Relaxed point defects in Ag2CdGeO4 (I-4)

Each is one defect in a periodic cell, named by the atoms that it adds and removes. Nearby atoms may have rearranged, and its site needn't be the most stable one. Unless it was free, the lattice is the bulk crystal's, which may come from another functional.

One O vacancy (Ag16Cd8Ge8O31), relaxed in r2SCAN:
63
Lattice="5.9396 5.9396 -6.3169 5.9396 5.9396 6.3169 5.9396 -5.9396 6.3169" pbc="T T T"
O 7.016 5.216 -4.539
O 5.015 4.156 -1.882
Ge 6.283 2.932 -1.587
Ag 7.805 6.068 -1.605
O 7.82 3.768 -1.415
O 5.611 2.162 -0.143
Cd 3.565 3.054 -0.072
Cd 9.495 3.113 -0.13
Ag 11.518 5.84 -0.064
O 11.527 8.078 -0.128
Cd 9.506 9.046 -0.091
O 11.599 2.187 -0.014
O 2.595 1.14 0.259
O 8.486 7.14 0.263
O 8.477 1.23 0.353
O 9.845 -1.164 1.349
O 9.809 4.749 1.343
O 3.896 -1.238 1.397
Ge 2.655 0.031 1.59
Ge 8.582 0.063 1.646
Ag 6.928 2.969 1.578
Ge 8.566 6.011 1.583
Ag 12.899 8.887 1.557
O 7.005 5.227 1.749
O 12.966 5.071 1.801
O 7.052 -0.766 1.861
Ag 12.26 2.546 2.062
O 3.266 0.839 3.041
Ag 3.247 3.105 2.988
Ag 9.362 3.111 3.036
Cd 11.287 5.848 3.049
O 9.249 6.802 3.009
Ag 9.243 9.043 2.981
Cd 5.325 -0.121 3.11
Cd 11.327 -0.065 3.072
O 9.313 0.849 3.068
O 6.365 1.771 3.44
O 12.354 7.709 3.443
Ge 12.223 2.928 4.513
O 5.027 4.169 4.508
O 5.032 -1.768 4.579
O 10.973 4.25 4.571
Ag 7.943 5.938 4.702
Ge 6.314 -2.991 4.832
Ag 7.97 0.069 4.778
Ge 6.272 2.91 4.754
Ag 13.877 5.966 4.798
O 7.84 3.684 4.932
O 13.762 3.711 4.923
O 7.865 -2.199 4.953
O 11.566 2.061 5.943
Ag 11.366 -0.135 6.116
Cd 9.568 3.065 6.192
Ag 11.485 5.845 6.224
Ag 17.394 5.853 6.15
O 8.476 1.204 6.691
O 9.832 -1.206 7.657
Ag 12.725 2.893 7.786
Ge 8.542 0 7.958
Ag 9.379 3.011 9.335
Cd 11.293 -0.107 9.385
O 9.25 0.776 9.388
O 12.274 1.827 9.814
